Relaxed structures: Im-3m V(110) on I-43d Y2C3(110)

8 cells of V(110) on 1 of Y2C3(110), with [1-1-2] along [1-1-1]; the film is strained by −2.4% and −2.4% in the plane and +3.4% along its normal. The learned potential PET-MAD placed the film on the substrate, for up to three pairs of terminations. DFT then relaxed up to 6 Å on each side of the interface, with the rest of the substrate held and the rest of the film rigid, and the same atoms of each slab alone.

The interface (C24V48Y16), relaxed in r2SCAN+rVV10:
88
Lattice="7.1192 0 0 -2.3731 6.7121 0 0 0 36" pbc="T T F"
Y 1.339 1.01 6.631
Y 0.083 4.449 6.56
C 1.065 6.694 6.923
Y 4.994 1.957 7.24
C -1.828 5.644 7.442
C 1.925 5.902 7.526
C 4.89 4.399 7.637
C 0.376 2.728 8.038
Y 2.566 3.736 8.798
C 0.853 1.822 8.973
Y 2.843 0.106 9.43
Y 4.049 6.638 9.377
C 4.508 1.893 9.492
Y -0.946 3.665 9.942
C 3.726 2.292 10.538
C 2.184 5.555 10.711
C 1.444 4.449 10.866
C -1.387 6.011 11.016
Y 1.425 2.015 11.642
C -2.165 6.565 11.971
C -0.908 3.125 12.292
Y 3.764 4.379 12.319
Y 4.936 1.014 12.356
Y 0.109 5.251 12.842
C -0.39 2.635 13.404
C 2.609 1.671 13.865
C 2.188 5.588 13.862
C 3.707 2.377 14.166
Y 0.501 0.644 14.27
C 3.151 5.941 14.668
C -0.416 5.256 15.329
Y 5.547 3.083 15.595
Y 1.859 3.603 15.614
Y 3.582 0.43 15.867
Y 4.551 6.043 16.612
C -0.147 5.174 16.67
C 0.349 1.777 16.995
C 3.26 2.66 17.308
C 3.952 3.886 17.302
C 6.093 1.526 17.468
V 2.175 1.517 18.456
V 0.031 3.217 18.514
V 0.147 5.669 18.537
V 4.723 2.366 18.703
V 2.457 4.143 18.739
V 2.421 6.65 18.782
V -0.013 0.729 19.032
V 4.907 4.831 18.972
V 3.543 0.7 20.826
V 1.186 2.431 20.823
V 1.193 4.921 20.832
V 3.539 3.224 20.895
V -1.185 4.055 20.905
V -1.162 6.581 20.948
V 5.898 1.568 20.99
V 3.545 5.744 20.994
V 2.345 1.566 23.034
V -0.053 3.276 23.046
V -0.015 0.759 23.121
V 4.708 2.397 23.086
V 2.332 4.076 23.053
V 4.706 4.937 23.116
V -0.027 5.787 23.059
V 2.359 6.589 23.091
V 3.524 0.745 25.27
V 5.897 1.584 25.27
V 1.151 2.423 25.27
V 3.524 3.262 25.27
V -1.222 4.101 25.27
V 1.151 4.94 25.27
V 3.524 5.779 25.27
V -1.222 6.618 25.27
V -0.038 0.746 27.453
V 2.335 1.585 27.453
V 4.708 2.424 27.453
V -0.038 3.263 27.453
V 2.335 4.102 27.453
V 4.708 4.941 27.453
V -0.038 5.78 27.453
V 2.335 6.619 27.453
V 3.519 0.748 29.495
V 5.892 1.587 29.495
V 1.146 2.426 29.495
V 3.519 3.265 29.495
V -1.227 4.104 29.495
V 1.146 4.943 29.495
V 3.519 5.782 29.495
V -1.227 6.621 29.495

The strained slab of Im-3m V(110) alone (V48), relaxed in r2SCAN+rVV10:
48
Lattice="7.1192 0 0 -2.3731 6.7121 0 0 0 24" pbc="T T F"
V 4.694 0.028 6.645
V -0.053 0.866 6.645
V 2.321 1.705 6.646
V 4.694 2.544 6.646
V -0.052 3.384 6.646
V 2.321 4.223 6.646
V 4.694 5.062 6.646
V -0.052 5.901 6.645
V 1.135 0.027 8.718
V 3.508 0.866 8.718
V 5.881 1.705 8.718
V 1.135 2.544 8.718
V 3.508 3.383 8.718
V -1.238 4.222 8.718
V 1.135 5.061 8.718
V 3.508 5.9 8.718
V 4.695 0.026 10.874
V -0.051 0.865 10.874
V 2.322 1.705 10.874
V 4.695 2.543 10.874
V -0.051 3.383 10.874
V 2.322 4.221 10.874
V 4.696 5.06 10.874
V -0.051 5.9 10.874
V 1.136 0.026 13.08
V 3.509 0.865 13.08
V 5.883 1.704 13.08
V 1.136 2.543 13.08
V 3.509 3.382 13.08
V -1.237 4.221 13.08
V 1.136 5.06 13.08
V 3.509 5.899 13.08
V 4.694 0.027 15.262
V -0.052 0.866 15.262
V 2.321 1.705 15.262
V 4.694 2.544 15.262
V -0.052 3.383 15.262
V 2.321 4.222 15.262
V 4.694 5.061 15.262
V -0.052 5.9 15.262
V 1.132 0.029 17.304
V 3.505 0.868 17.304
V 5.878 1.707 17.304
V 1.132 2.546 17.304
V 3.505 3.385 17.304
V -1.241 4.224 17.304
V 1.132 5.063 17.304
V 3.505 5.902 17.304

The interface (C24V48Y16), relaxed in r2SCAN+rVV10:
88
Lattice="7.1192 0 0 -2.3731 6.7121 0 0 0 38.4" pbc="T T F"
Y 1.27 3.128 7.35
C 0.027 5.132 7.56
Y 3.93 0.51 7.99
C -0.645 6.01 8.203
C -0.48 2.093 8.556
C 6.296 0.867 8.776
C 3.136 2.485 8.823
C 2.327 3.308 9.538
Y 3.783 5.298 9.548
Y 1.377 0.954 10.079
Y 0.253 4.392 10.107
C 1.558 6.521 10.239
Y 4.985 2.061 10.722
C 2.133 5.933 11.305
C -1.503 5.639 11.375
C 4.994 4.436 11.466
C 0.22 2.373 11.77
Y 2.583 3.714 12.417
C 0.978 1.825 12.717
Y 2.845 0 12.973
Y 6.404 0 12.973
C 4.522 1.808 13.219
Y -0.998 3.7 13.556
C 3.818 2.505 14.162
C 1.337 4.374 14.608
C 1.788 5.641 14.711
C -1.501 5.946 14.706
Y 1.492 1.949 15.273
C -2.249 6.601 15.583
Y 4.859 0.973 15.717
Y 3.688 4.468 15.704
C 5.724 3.366 16.343
C -0.551 2.505 16.868
Y 0.42 5.065 16.938
C 2.785 0.956 17.269
Y 0.344 0.593 18.015
C 2.592 5.028 17.999
Y 4.295 2.762 18.305
C 2.818 0.491 18.576
C 3.667 5.182 18.805
V 2.171 6.443 19.829
V 2.276 4.145 20.191
V -0.078 5.937 20.224
V 2.251 1.666 20.371
V -0.146 3.388 20.43
V 4.761 5.055 20.392
V -0.193 0.886 20.767
V 4.705 2.412 20.916
V 1.167 5.098 22.427
V 3.556 0.812 22.482
V 1.214 2.602 22.541
V 3.451 5.969 22.463
V 1.167 0.077 22.588
V 3.525 3.449 22.613
V -1.19 4.324 22.599
V 6.005 1.848 22.825
V 4.721 0.062 24.731
V 2.399 1.749 24.735
V 2.412 4.268 24.678
V 4.734 5.152 24.74
V -0.012 5.991 24.689
V -0.003 0.926 24.806
V 4.737 2.62 24.829
V 0.033 3.489 24.776
V 1.189 0.087 26.942
V 3.562 0.926 26.942
V 5.936 1.765 26.942
V 1.189 2.604 26.942
V 3.562 3.443 26.942
V -1.184 4.282 26.942
V 1.19 5.121 26.942
V 3.562 5.96 26.942
V 4.747 0.088 29.125
V 0.001 0.927 29.125
V 2.374 1.766 29.125
V 4.747 2.605 29.125
V 0.001 3.444 29.125
V 2.374 4.283 29.125
V 4.747 5.122 29.125
V 0.001 5.961 29.125
V 1.185 0.09 31.166
V 3.558 0.929 31.166
V 5.931 1.768 31.166
V 1.185 2.607 31.166
V 3.558 3.446 31.166
V -1.188 4.285 31.166
V 1.185 5.124 31.166
V 3.558 5.963 31.166

The interface (C24V48Y16), relaxed in r2SCAN+rVV10:
88
Lattice="7.1192 0 0 -2.3731 6.7121 0 0 0 38.4" pbc="T T F"
C -0.204 6.051 7.149
Y 4.044 0.782 7.276
C -1.228 5.475 7.599
C 6.334 0.905 8.129
C -0.558 2.155 8.254
C 3.088 2.617 8.335
Y 3.842 5.229 8.876
Y 1.406 0.931 9.405
Y 0.207 4.308 9.367
C 1.629 6.524 9.411
C 2.651 3.109 9.46
Y 4.95 2.066 10.205
C 2.087 6.022 10.571
C -1.445 5.675 10.715
C 5.076 4.46 10.851
C 0.304 2.459 11.145
Y 2.578 3.734 11.794
C 0.958 1.819 12.104
Y 2.845 0 12.371
Y 6.404 0 12.371
C 4.538 1.825 12.626
Y -0.962 3.703 12.952
C 3.756 2.344 13.597
C 1.233 4.572 13.648
C 2.077 5.554 14.021
C -1.527 5.921 14.032
Y 1.405 2.051 14.745
C 0.15 0.004 14.888
Y 4.984 0.99 15.219
Y 3.922 4.414 15.347
C -0.963 3.116 15.698
Y 0.105 5.391 15.659
C 2.856 0.882 16.553
C 0.074 3.059 16.611
C 3.162 2.112 16.888
C 3.972 5.231 17.619
Y 0.656 0.476 17.846
Y 1.847 3.931 18.035
Y 5.212 3.152 18.126
C 3.996 5.241 19.017
V 2.986 6.543 20.512
V 2.962 1.622 20.56
V 3.105 4.121 20.65
V -1.696 5.056 20.588
V 0.598 5.794 20.607
V 0.604 0.884 20.729
V 0.6 3.351 20.716
V 5.326 2.338 20.867
V 4.175 0.732 22.739
V -0.553 1.624 22.824
V 1.833 2.478 22.782
V 4.185 3.29 22.835
V -0.556 4.164 22.802
V 1.832 4.979 22.779
V 4.201 5.819 22.761
V -0.553 6.672 22.768
V 0.622 0.795 24.945
V 3.008 1.623 24.95
V 3.032 4.123 24.939
V 0.644 5.83 24.927
V 3.014 6.627 24.939
V 5.384 2.45 24.96
V 0.636 3.32 24.963
V -1.721 4.985 24.951
V 4.2 0.782 27.142
V -0.546 1.621 27.142
V 1.827 2.46 27.142
V 4.2 3.299 27.142
V -0.546 4.138 27.142
V 1.827 4.977 27.142
V 4.2 5.816 27.142
V -0.546 6.655 27.142
V 0.639 0.783 29.324
V 3.012 1.622 29.324
V 5.385 2.461 29.324
V 0.639 3.3 29.324
V 3.012 4.139 29.324
V -1.734 4.978 29.324
V 0.639 5.817 29.324
V 3.012 6.656 29.324
V 4.196 0.784 31.366
V -0.551 1.623 31.366
V 1.823 2.462 31.366
V 4.196 3.301 31.366
V -0.55 4.14 31.366
V 1.823 4.979 31.366
V 4.196 5.818 31.366
V -0.55 6.657 31.366
